Relaxed structures from a DFT study of these cases:
- an O vacancy with added NH near the interface of amorphous Al2O3 on amorphous InGaZn4O7
- an O vacancy near the interface of amorphous Al2O3 on amorphous InGaZn4O7

They can include metastable forms and reference structures, such as a clean host or a free molecule. Learned potentials proposed many of the starting structures, and made any amorphous part.

A periodic cell (Al52Ga11HIn11NO154Zn44, charge -2), relaxed in r2SCAN:
274
Lattice="11 0 0 0 11 0 0 0 25.5228" pbc="T T T"
Al 3.606 1.342 0.019
Zn 3.537 4.376 0.063
Zn 0.54 1.329 0.214
O 5.482 3.861 0.154
O 8.548 7.741 0.171
Al 10.664 4.564 0.349
Zn 2.201 6.972 0.415
Zn 5.066 8.619 0.394
Ga 6.62 0.483 0.524
Zn 10.489 7.883 0.497
O 6.992 9.714 0.585
In 7.54 5.789 0.69
O 3.182 8.848 0.785
Zn 8.588 2.29 1.443
O 2.97 5.59 1.443
O 5.973 7.192 1.425
O 3.929 1.859 1.673
O 10.394 1.531 1.804
O 6.843 1.349 2.122
O 7.716 3.961 2.056
O 10.842 4.45 2.128
O 0.859 7.586 2.103
In 7.723 8.423 2.146
In 5.667 3.186 2.296
Zn 4.442 6.499 2.411
O 8.626 6.546 2.528
Zn 1.338 5.659 2.615
Zn 2.363 8.882 2.637
Zn 10.669 10.876 2.769
Ga 3.038 0.959 3.039
O 9.534 9.312 2.975
O 1.654 10.672 2.994
Zn 0.301 2.757 3.174
O 4.851 4.866 3.35
Zn 10.517 7.676 3.59
O 3.782 7.908 3.632
In 8.902 4.8 3.654
O 6.952 9.584 3.671
O 2.137 2.417 3.796
O 4.389 10.974 3.8
Zn 6.318 0.62 3.865
O 5.472 2.485 4.405
Zn 5.233 8.991 4.438
O 1.924 5.474 4.479
Ga 8.655 10.006 4.635
O 10.153 3.333 4.701
In 3.391 3.839 4.725
O 10.29 0.152 4.774
Zn 5.743 5.77 4.844
O 0.95 8.42 4.889
O 9.916 6.345 5.037
Zn 2.61 7.284 5.111
Zn 1.095 10.384 5.057
O 7.553 5.019 5.307
O 7.679 0.445 5.363
O 6.375 7.411 5.574
Zn 4.3 0.607 5.671
In 0.331 4.815 5.779
Zn 9.444 1.605 5.88
O 8.925 8.684 5.9
Ga 8.149 6.876 5.963
O 4.671 4.677 6.112
O 2.442 0.236 6.157
In 6.468 3.26 6.19
O 5.025 9.803 6.206
O 1.879 3.571 6.642
In 10.787 8.043 6.655
O 3.322 7.706 6.854
Zn 6.636 10.829 6.908
O 5.415 1.489 7.048
Zn 1.535 1.653 7.008
O 8.219 2.471 7.155
Zn 5.392 8.162 7.206
O 0.58 6.206 7.438
Zn 2.922 9.626 7.361
O 10.728 1.443 7.584
O 0.932 9.364 7.711
O 8.668 6.885 7.82
Zn 4.705 5.157 7.974
O 6.268 4.065 8.245
Zn 2.295 6.852 8.226
O 6.696 9.637 8.428
Zn 9.751 2.865 8.515
Ga 2.017 3.851 8.496
Zn 4.282 1.229 8.585
O 5.61 6.811 8.577
Zn 0.076 10.815 8.626
Zn 7.04 2.366 8.79
O 2.619 2.149 8.922
Zn 7.321 5.624 8.893
Zn 10.27 5.713 8.909
O 3.865 10.351 8.94
O 3.137 5.146 9.136
In 8.206 8.514 9.235
O 0.456 3.977 9.433
O 8.85 4.451 9.357
O 9.549 10.079 9.692
O 2.677 7.693 9.924
O 5.744 1.413 9.96
O 8.611 2.014 10.074
Zn 5.707 10.289 10.1
O 10.693 7.064 10.242
Zn 4.792 7.424 10.161
O 1.14 0.038 10.287
O 7.647 6.952 10.548
In 2.821 9.744 10.69
Ga 8.621 0.345 10.815
In 2.152 1.772 10.978
Ga 8.502 3.653 11.111
Ga 1.3 7.241 11.07
Zn 3.5 5.054 11.198
O 6.683 3.97 11.305
O 4.737 8.981 11.299
O 7.29 10.21 11.271
Ga 5.521 2.508 11.419
Zn 0.464 4.432 11.364
Zn 10.799 9.954 11.392
O 3.805 3.2 11.614
Zn 9.28 6.966 11.654
O 4.871 6.256 11.798
O 3.434 0.391 11.867
O 9.668 4.945 11.852
Zn 6.732 5.872 11.976
O 1.263 8.818 12.011
O 1.789 5.753 12.096
O 9.805 0.405 12.218
O 0.768 2.708 12.212
O 9.482 8.639 12.637
O 8.502 2.633 12.865
O 5.78 1.486 13.035
Zn 4.739 7.877 12.957
Zn 7.786 9.542 13.016
Ga 10.226 1.989 13.14
Al 4.2 0.589 13.411
O 7.966 6.223 13.574
Zn 0.09 8.576 13.678
H 6.688 4.717 13.797
Zn 9.614 5.258 13.796
Zn 4.358 3.457 13.878
O 3.03 7.545 13.896
Ga 7.131 2.427 14.103
Al 2.03 6.079 14.056
O 6.328 8.301 14.1
Zn 1.66 2.659 14.169
O 0.241 6.67 14.242
O 3.367 1.782 14.307
N 6.168 4.042 14.345
O 2.712 4.44 14.274
O 4.242 10.018 14.33
O 0.271 1.257 14.421
O 10.498 3.733 14.417
O 7.249 10.573 14.614
O 1.264 9.64 14.828
Al 2.887 8.948 14.941
Al 7.543 7.271 14.957
Al 5.794 9.748 15.245
Al 0.383 -0.001 15.558
O 7.837 1.858 15.768
O 8.996 7.839 15.835
Al 8.142 0.158 15.976
O 4.344 5.715 16.045
O 1.84 6.026 16.028
O 9.738 10.419 15.958
Al 10.765 3.779 16.121
Al 5.87 4.742 16.09
Al 0.202 6.701 16.063
Al 3.004 4.404 16.17
O 1.498 3.251 16.276
O 4.579 3.281 16.253
O 6.85 6.341 16.268
O 5.338 0.159 16.549
O 10.097 5.428 16.604
O 3.18 8.456 16.596
O 6.294 8.868 16.705
O 7.383 4.13 17.035
Al 9.716 8.954 16.96
O 0.917 0.526 17.068
Al 4.83 1.776 17.098
O 0.321 8.194 17.057
O 9.867 2.863 17.256
Al 3.474 6.481 17.419
Al 1.615 1.994 17.546
Al 7.965 2.513 17.516
Al 8.514 5.379 17.535
O 7.738 10.953 17.72
Al 6.4 7.441 17.806
Al 1.912 8.667 17.819
O 3.281 1.511 17.948
O 3.04 4.728 17.962
Al 6.063 10.224 17.973
O 6.173 2.273 18.215
O 4.995 6.56 18.461
O 7.762 6.597 18.599
O 2.394 7.212 18.629
O 9.487 9.408 18.672
O 2.188 10.031 18.857
O 1.089 2.92 18.952
O 8.784 1.874 19.082
Al 10.185 3.067 19.103
O 9.162 4.57 19.097
O 5.999 8.808 19.095
Al 8.929 0.114 19.236
O 5.068 0.097 19.336
Al 3.312 0.328 19.264
Al 2.496 4.175 19.517
Al 5.736 3.066 19.707
O 3.937 3.079 20.109
O 6.436 4.664 20.052
O 1.108 5.297 20.069
Al 5.175 5.904 20.088
Al 9.993 8.482 20.072
Al 8.172 5.608 20.158
O 0.716 8.4 20.178
O 10.663 0.242 20.273
Al 2.003 6.958 20.338
Al 1.163 10.134 20.443
O 9.347 6.964 20.479
O 3.549 5.556 20.64
Al 5.037 8.616 20.571
O 7.748 10.79 20.556
O 2.438 0.4 20.81
Al 6.095 0.314 20.864
O 10.497 3.026 20.945
O 3.305 8.315 20.981
O 5.907 2.042 21.142
O 5.845 7.128 21.196
Al 0.531 4.368 21.422
O 9.497 9.171 21.643
Al 10.723 1.427 21.672
O 5.295 9.953 21.668
Al 4.271 2.603 21.846
O 2.149 3.764 22.027
O 8.339 5.537 22.028
O 1.817 6.634 22.145
Al 9.014 7.284 22.198
Al 8.393 10.47 22.233
O 0.928 10.06 22.384
O 9.216 1.118 22.528
Al 3.261 5.316 22.512
Al 2.334 0.307 22.605
O 3.957 1.127 22.771
O 4.699 4.066 22.802
Al 2.965 8.048 22.758
O 1.052 1.613 22.92
O 6.824 0.302 22.992
O 10.753 4.816 22.959
O 7.617 7.928 23.011
Al 5.962 7.197 23.094
O 4.198 6.803 23.16
Al 8.924 4.572 23.349
O 10.424 7.482 23.275
O 7.527 3.361 23.391
Al 10.601 9.292 23.403
Al 5.06 10.533 23.394
O 3.248 9.82 23.481
Al 7.879 1.644 23.561
Al 0.805 6.347 23.672
Al 1.626 3.257 23.765
O 8.95 9.934 23.9
Al 6.014 4.2 24.006
O 2.253 5.074 24.083
O 5.736 8.845 24.102
O 6.525 5.858 24.206
O 1.932 7.845 24.238
Al 7.689 8.873 24.571
O 3.014 2.731 24.73
Al 2.101 9.553 25.013
O 5.031 0.39 25.078
O 0.381 3.153 25.09
O 9.055 4.716 25.123
O 0.281 9.508 25.108
O 7.989 1.46 25.282
O 2.156 0.32 25.434
O 0.319 6.136 25.43

A periodic cell (Al52Ga11HIn11NO154Zn44, charge -2), relaxed in r2SCAN:
274
Lattice="11 0 0 0 11 0 0 0 25.5228" pbc="T T T"
Al 3.609 1.354 0.029
Zn 3.535 4.379 0.07
Zn 0.541 1.324 0.246
O 5.476 3.852 0.159
O 8.553 7.755 0.179
Al 10.668 4.561 0.355
Zn 2.199 6.994 0.441
Zn 5.068 8.632 0.417
Ga 6.622 0.496 0.527
Zn 10.493 7.886 0.501
O 6.996 9.727 0.596
In 7.544 5.796 0.703
O 3.186 8.861 0.801
O 2.973 5.592 1.442
O 5.983 7.198 1.435
Zn 8.598 2.288 1.458
O 3.926 1.86 1.684
O 10.395 1.521 1.828
O 6.851 1.355 2.127
O 7.71 3.961 2.055
O 10.843 4.443 2.132
O 0.869 7.579 2.081
In 7.733 8.43 2.154
In 5.659 3.175 2.305
Zn 4.452 6.49 2.409
O 8.649 6.55 2.53
Zn 1.343 5.65 2.617
Zn 2.352 8.887 2.676
Zn 10.709 10.874 2.832
O 9.537 9.318 2.991
O 1.663 10.674 2.988
Ga 3.038 0.94 3.053
Zn 0.316 2.748 3.182
O 4.848 4.852 3.352
In 8.918 4.782 3.638
Zn 10.51 7.659 3.551
O 3.788 7.89 3.627
O 6.959 9.565 3.69
Zn 6.342 0.585 3.847
O 2.148 2.418 3.795
O 4.417 10.945 3.759
O 5.442 2.454 4.425
Zn 5.223 8.983 4.441
O 1.92 5.454 4.476
O 10.161 3.322 4.703
In 3.391 3.832 4.736
Ga 8.666 9.989 4.659
O 10.294 0.135 4.812
Zn 5.733 5.763 4.846
O 0.962 8.384 4.821
O 9.926 6.331 5.019
Zn 2.614 7.258 5.096
O 7.55 4.997 5.273
Zn 1.049 10.334 5.258
O 7.681 0.436 5.362
Zn 4.36 0.658 5.614
O 6.378 7.401 5.564
In 0.333 4.8 5.794
Zn 9.448 1.611 5.881
Ga 8.152 6.84 5.915
O 8.925 8.663 5.929
O 2.517 0.311 6.109
O 4.678 4.667 6.118
In 6.471 3.252 6.192
O 4.994 9.796 6.209
In 10.819 7.982 6.598
O 1.908 3.598 6.651
O 3.317 7.704 6.83
Zn 6.627 10.81 6.897
Zn 1.558 1.68 6.962
O 5.44 1.475 7.058
O 8.222 2.468 7.16
Zn 5.393 8.139 7.217
Zn 3 9.648 7.291
O 0.901 9.554 7.381
O 0.601 6.2 7.453
O 10.753 1.508 7.557
O 8.699 6.771 7.742
Zn 4.705 5.13 7.992
O 6.266 4.029 8.246
Zn 2.388 6.803 8.226
O 6.718 9.593 8.386
Zn 9.735 2.884 8.511
Ga 2.019 3.834 8.516
Zn 4.268 1.197 8.563
O 5.604 6.768 8.552
Zn 0.12 10.862 8.556
Zn 7.024 2.334 8.792
O 2.603 2.119 8.904
Zn 7.318 5.585 8.876
Zn 10.262 5.72 8.918
O 3.877 10.31 8.936
In 8.306 8.453 9.028
O 3.148 5.114 9.164
O 0.442 3.99 9.423
O 8.839 4.447 9.396
O 9.534 10.078 9.54
O 5.724 1.366 9.929
O 2.415 7.687 9.883
Zn 5.675 10.203 10.047
O 8.624 1.998 10.08
O 1.159 10.961 10.228
O 10.473 7.112 10.274
O 7.538 7.069 10.401
Zn 5.531 7.294 10.403
Ga 8.557 0.275 10.676
In 2.845 9.602 10.665
In 2.18 1.689 10.957
Ga 8.478 3.646 11.127
Ga 1.124 7.198 11.06
Zn 3.505 5.083 11.196
Zn 10.757 9.787 11.175
O 6.665 3.853 11.332
Zn 0.419 4.372 11.348
O 4.752 8.839 11.289
O 7.204 10.259 11.26
Ga 5.475 2.426 11.404
O 3.765 3.165 11.569
Zn 8.97 6.948 11.697
O 3.438 0.288 11.849
O 9.643 4.921 11.888
O 4.941 6.142 11.928
O 1.2 8.784 12.002
O 9.772 0.214 12.068
O 1.702 5.719 12.088
O 0.741 2.631 12.188
O 9.367 8.638 12.611
Zn 6.426 5.246 12.807
Ga 10.239 1.721 12.888
O 8.615 2.619 12.945
O 5.751 1.46 13.046
Zn 4.683 7.798 12.995
Zn 7.709 9.581 12.991
Al 4.174 0.551 13.401
O 7.988 6.298 13.602
Zn -0.001 8.691 13.598
Zn 9.626 5.367 13.774
Zn 4.334 3.383 13.912
O 2.932 7.493 13.933
Al 1.899 6.034 14.018
Ga 7.12 2.499 14.091
O 6.292 8.326 14.119
Zn 1.609 2.657 14.213
O 0.148 6.773 14.162
O 3.293 1.739 14.267
N 6.121 4.065 14.299
O 2.691 4.439 14.276
O 0.092 1.378 14.443
O 4.196 10 14.356
O 7.215 10.603 14.629
O 10.536 3.97 14.702
H 9.965 3.197 14.834
O 1.22 9.723 14.757
Al 2.813 8.943 14.918
Al 7.541 7.331 14.972
Al 5.763 9.759 15.253
Al 0.343 0.065 15.531
O 7.925 1.925 15.776
O 9.062 7.909 15.805
Al 8.099 0.208 15.986
Al 5.867 4.79 16.016
O 1.374 5.743 15.987
Al 10.925 6.91 15.965
O 9.706 10.495 15.956
O 4.261 5.756 16.051
Al 3.044 4.373 16.185
O 1.624 3.198 16.291
O 4.584 3.308 16.308
O 6.8 6.416 16.273
Al 0.138 4.285 16.398
O 5.349 0.195 16.562
O 3.103 8.397 16.564
O 6.258 8.888 16.721
O 9.985 5.68 16.767
O 0.92 0.526 17.046
O 7.375 4.197 17.001
O 0.312 8.314 17.016
Al 9.7 9.063 16.98
Al 4.865 1.805 17.148
O 10.054 3.172 17.26
Al 8.053 2.631 17.469
Al 3.525 6.493 17.51
Al 1.633 1.974 17.561
Al 8.479 5.404 17.626
O 7.739 10.904 17.721
Al 6.389 7.469 17.828
Al 1.886 8.681 17.817
O 3.302 1.505 17.97
O 3 4.781 17.97
Al 6.06 10.243 17.986
O 6.24 2.309 18.23
O 5.008 6.565 18.505
O 2.379 7.231 18.637
O 7.718 6.625 18.658
O 9.494 9.42 18.699
O 8.917 1.861 18.907
O 2.198 10.038 18.859
O 1.148 2.928 18.972
Al 10.237 3.125 19.087
O 5.976 8.827 19.11
Al 8.946 0.126 19.218
O 9.078 4.548 19.171
Al 3.328 0.326 19.282
O 5.088 0.131 19.35
Al 2.508 4.184 19.539
Al 5.763 3.084 19.72
O 3.963 3.104 20.11
O 6.43 4.682 20.102
O 1.096 5.306 20.069
Al 5.176 5.916 20.137
Al 9.991 8.48 20.09
Al 8.139 5.628 20.221
O 0.714 8.41 20.183
O 10.673 0.252 20.283
Al 1.99 6.971 20.35
O 9.352 6.961 20.506
Al 1.167 10.142 20.455
O 3.538 5.572 20.648
Al 5.035 8.629 20.595
O 7.772 10.856 20.553
O 2.448 0.397 20.821
Al 6.11 0.337 20.885
O 10.507 3.037 20.93
O 3.304 8.325 20.992
O 5.925 2.065 21.156
O 5.849 7.148 21.224
Al 0.528 4.382 21.431
O 9.484 9.18 21.647
Al 10.734 1.443 21.67
O 5.307 9.97 21.677
Al 4.287 2.618 21.851
O 2.149 3.778 22.023
O 8.32 5.566 22.072
O 1.81 6.644 22.153
Al 9.013 7.305 22.224
Al 8.41 10.499 22.235
O 0.931 10.065 22.394
O 9.228 1.145 22.535
Al 3.256 5.325 22.526
Al 2.34 0.316 22.618
O 3.967 1.137 22.767
O 4.699 4.083 22.806
Al 2.961 8.059 22.772
O 1.062 1.626 22.913
O 6.835 0.318 22.988
O 10.743 4.824 22.963
O 7.615 7.944 23.035
Al 5.96 7.213 23.125
O 4.194 6.813 23.169
O 10.428 7.5 23.291
O 7.525 3.374 23.4
Al 8.922 4.584 23.369
Al 10.611 9.307 23.425
Al 5.062 10.543 23.404
O 3.253 9.829 23.487
Al 7.886 1.66 23.571
Al 0.806 6.356 23.687
Al 1.628 3.258 23.77
O 8.958 9.955 23.905
Al 6.01 4.209 24.02
O 2.247 5.076 24.085
O 5.731 8.86 24.118
O 6.513 5.869 24.23
O 1.933 7.852 24.251
Al 7.696 8.893 24.585
O 3.022 2.738 24.726
Al 2.108 9.563 25.03
O 5.037 0.406 25.078
O 0.383 3.148 25.096
O 9.056 4.719 25.137
O 0.287 9.52 25.122
O 7.994 1.469 25.288
O 2.159 0.335 25.42
O 0.317 6.134 25.434

A periodic cell (Al52Ga11HIn11NO154Zn44, charge -2), relaxed in r2SCAN:
274
Lattice="11 0 0 0 11 0 0 0 25.5228" pbc="T T T"
Al 3.61 1.347 0.022
Zn 3.538 4.379 0.067
Zn 0.538 1.319 0.227
O 5.483 3.859 0.16
O 8.549 7.741 0.176
Al 10.662 4.559 0.352
Zn 2.2 6.986 0.438
Zn 5.066 8.625 0.412
Ga 6.623 0.484 0.528
Zn 10.49 7.88 0.487
O 6.995 9.716 0.597
In 7.54 5.788 0.695
O 3.186 8.856 0.801
O 2.972 5.587 1.443
O 5.981 7.189 1.431
Zn 8.597 2.283 1.45
O 3.929 1.851 1.678
O 10.395 1.515 1.816
O 6.853 1.349 2.125
O 7.709 3.954 2.05
O 10.834 4.439 2.131
O 0.867 7.575 2.076
In 7.73 8.422 2.151
In 5.659 3.167 2.299
Zn 4.45 6.483 2.406
O 8.646 6.544 2.529
Zn 1.337 5.646 2.607
Zn 2.35 8.879 2.67
Zn 10.704 10.868 2.815
Ga 3.038 0.934 3.045
O 9.535 9.314 2.982
O 1.661 10.667 2.987
Zn 0.309 2.74 3.172
O 4.845 4.842 3.344
Zn 10.504 7.652 3.536
In 8.911 4.776 3.633
O 3.788 7.885 3.623
O 6.96 9.567 3.683
Zn 6.34 0.584 3.846
O 2.143 2.411 3.781
O 4.414 10.939 3.758
O 5.443 2.448 4.418
Zn 5.226 8.979 4.43
O 1.915 5.451 4.465
Ga 8.665 9.991 4.649
O 10.152 3.315 4.693
In 3.382 3.824 4.723
O 10.293 0.137 4.8
Zn 5.731 5.748 4.838
O 0.96 8.383 4.809
O 9.919 6.33 5.011
Zn 2.61 7.252 5.087
Zn 1.052 10.334 5.224
O 7.548 4.989 5.273
O 7.684 0.438 5.358
O 6.375 7.392 5.542
Zn 4.36 0.643 5.613
In 0.323 4.798 5.774
Zn 9.443 1.609 5.881
Ga 8.146 6.841 5.907
O 8.918 8.663 5.919
O 2.511 0.297 6.1
O 4.667 4.657 6.106
In 6.467 3.241 6.189
O 5.017 9.79 6.203
O 1.882 3.581 6.62
In 10.812 7.982 6.577
O 3.305 7.71 6.821
Zn 6.64 10.807 6.9
Zn 1.544 1.658 6.962
O 5.439 1.466 7.051
O 8.217 2.466 7.166
Zn 5.388 8.134 7.194
Zn 2.978 9.645 7.282
O 0.593 6.199 7.431
O 0.884 9.545 7.387
O 10.738 1.498 7.563
O 8.693 6.774 7.738
Zn 4.69 5.115 7.979
O 6.253 4.022 8.236
Zn 2.358 6.831 8.22
O 6.768 9.602 8.399
Zn 4.247 1.184 8.541
Zn 9.717 2.875 8.527
Ga 1.984 3.832 8.479
O 5.6 6.759 8.515
Zn 0.083 10.844 8.551
Zn 7.013 2.33 8.8
Zn 7.308 5.594 8.845
O 2.584 2.12 8.863
Zn 10.243 5.707 8.882
O 3.89 10.293 8.905
In 8.37 8.474 9.045
O 3.104 5.13 9.105
O 0.416 4.004 9.406
O 8.808 4.454 9.411
O 9.564 10.103 9.652
O 5.707 1.327 9.913
O 2.405 7.703 9.896
Zn 5.73 10.218 10.036
O 8.609 2.003 10.09
O 10.462 7.127 10.217
O 1.207 10.976 10.188
Zn 5.526 7.331 10.339
O 7.525 7.096 10.396
In 2.878 9.615 10.645
Ga 8.58 0.314 10.781
In 2.157 1.718 10.935
Ga 8.426 3.657 11.139
Zn 3.371 5.087 11.121
Ga 1.088 7.24 11.055
O 6.584 3.799 11.268
Zn 0.357 4.394 11.347
O 4.788 8.869 11.259
Zn 10.872 9.995 11.265
O 7.211 10.297 11.327
Ga 5.39 2.367 11.38
O 3.715 3.177 11.465
Zn 9.003 6.932 11.623
O 3.446 0.313 11.823
O 4.815 6.186 11.815
O 9.568 4.986 11.891
O 1.145 8.8 12.033
O 0.679 2.633 12.107
O 1.661 5.752 12.085
O 9.768 0.255 12.203
Zn 5.972 5.026 12.665
O 8.523 2.595 12.869
O 9.262 8.406 12.854
Ga 10.206 1.851 13.043
Zn 4.743 7.848 12.959
Zn 7.717 9.546 13.015
O 5.68 1.524 13.091
Al 4.12 0.56 13.407
Zn 10.973 8.623 13.666
Zn 9.876 5.385 13.782
O 3.031 7.546 13.888
O 8.075 6.078 13.988
Ga 7.133 2.484 14.1
Zn 1.554 2.767 14.127
Zn 4.374 3.289 14.136
Al 2.034 6.085 14.052
O 6.307 8.272 14.144
H 7.519 5.274 14.187
O 3.201 1.732 14.251
N 6.217 4.128 14.313
O 2.749 4.458 14.276
O 0.285 6.741 14.308
O 4.22 10.016 14.339
O 0.202 1.283 14.417
O 10.688 3.827 14.426
O 7.223 10.566 14.641
O 1.231 9.651 14.797
Al 2.852 8.95 14.929
Al 7.547 7.389 15.116
Al 5.761 9.757 15.272
Al 0.387 0.025 15.543
O 7.819 1.876 15.768
Al 8.133 0.173 15.982
O 8.999 7.884 15.98
O 9.742 10.459 15.98
Al 10.801 3.827 16.147
Al 5.899 4.786 16.08
O 4.356 5.707 16.078
O 1.864 6.029 16.067
Al 0.242 6.738 16.129
O 4.562 3.252 16.229
Al 2.985 4.427 16.194
O 1.522 3.266 16.314
O 6.827 6.387 16.355
O 5.324 0.164 16.576
O 3.184 8.487 16.586
O 10.125 5.468 16.653
O 6.306 8.879 16.725
O 0.956 0.526 17.05
O 7.409 4.163 17.007
Al 9.763 9.024 17.019
Al 4.84 1.78 17.14
O 0.359 8.245 17.093
O 9.877 2.89 17.248
Al 7.986 2.547 17.508
Al 3.488 6.476 17.455
Al 1.628 1.997 17.561
Al 8.52 5.423 17.556
O 7.744 10.967 17.733
Al 1.953 8.704 17.835
Al 6.4 7.465 17.864
O 3.292 1.532 17.984
O 3.068 4.726 17.994
Al 6.075 10.245 17.995
O 6.186 2.32 18.219
O 4.991 6.587 18.505
O 2.407 7.235 18.641
O 7.76 6.614 18.654
O 9.509 9.445 18.719
O 2.215 10.058 18.886
O 1.092 2.921 18.968
O 8.796 1.894 19.077
Al 10.194 3.086 19.109
O 9.158 4.581 19.105
O 6 8.835 19.12
Al 8.938 0.139 19.259
Al 3.333 0.356 19.305
O 5.093 0.135 19.357
Al 2.506 4.176 19.547
Al 5.748 3.076 19.732
O 3.948 3.076 20.134
O 6.442 4.671 20.076
O 1.113 5.311 20.072
Al 5.181 5.908 20.119
Al 10.011 8.493 20.102
Al 8.183 5.618 20.182
O 0.733 8.421 20.199
O 10.677 0.268 20.294
Al 2.007 6.973 20.35
O 9.379 6.967 20.504
Al 1.176 10.155 20.468
Al 5.038 8.62 20.593
O 7.761 10.807 20.575
O 3.553 5.557 20.658
O 2.451 0.416 20.843
Al 6.111 0.325 20.9
O 10.493 3.049 20.955
O 3.311 8.317 20.998
O 5.924 2.055 21.167
O 5.851 7.138 21.217
Al 0.529 4.39 21.43
Al 10.728 1.452 21.686
O 9.508 9.182 21.665
O 5.296 9.961 21.681
Al 4.285 2.604 21.869
O 2.144 3.776 22.029
O 8.338 5.549 22.043
O 1.817 6.64 22.156
Al 9.022 7.292 22.218
Al 8.406 10.481 22.251
O 0.936 10.071 22.406
O 9.222 1.132 22.542
Al 3.26 5.32 22.525
Al 2.336 0.317 22.638
O 3.967 1.13 22.794
O 4.699 4.072 22.815
Al 2.968 8.051 22.775
O 1.055 1.628 22.93
O 6.829 0.308 22.995
O 10.75 4.827 22.969
O 7.621 7.937 23.022
Al 5.966 7.204 23.111
O 4.2 6.805 23.175
O 10.429 7.493 23.297
O 7.526 3.369 23.395
Al 8.925 4.578 23.358
Al 10.608 9.303 23.421
Al 5.06 10.531 23.409
O 3.256 9.818 23.493
Al 7.879 1.654 23.568
Al 0.809 6.351 23.687
Al 1.625 3.262 23.773
O 8.954 9.945 23.918
Al 6.016 4.205 24.017
O 2.252 5.075 24.089
O 5.739 8.848 24.116
O 6.528 5.862 24.216
O 1.934 7.846 24.253
Al 7.691 8.879 24.583
O 3.018 2.737 24.733
Al 2.107 9.554 25.028
O 5.036 0.39 25.087
O 0.38 3.148 25.099
O 9.053 4.714 25.13
O 0.285 9.515 25.122
O 7.988 1.465 25.286
O 2.158 0.329 25.409
O 0.317 6.128 25.436
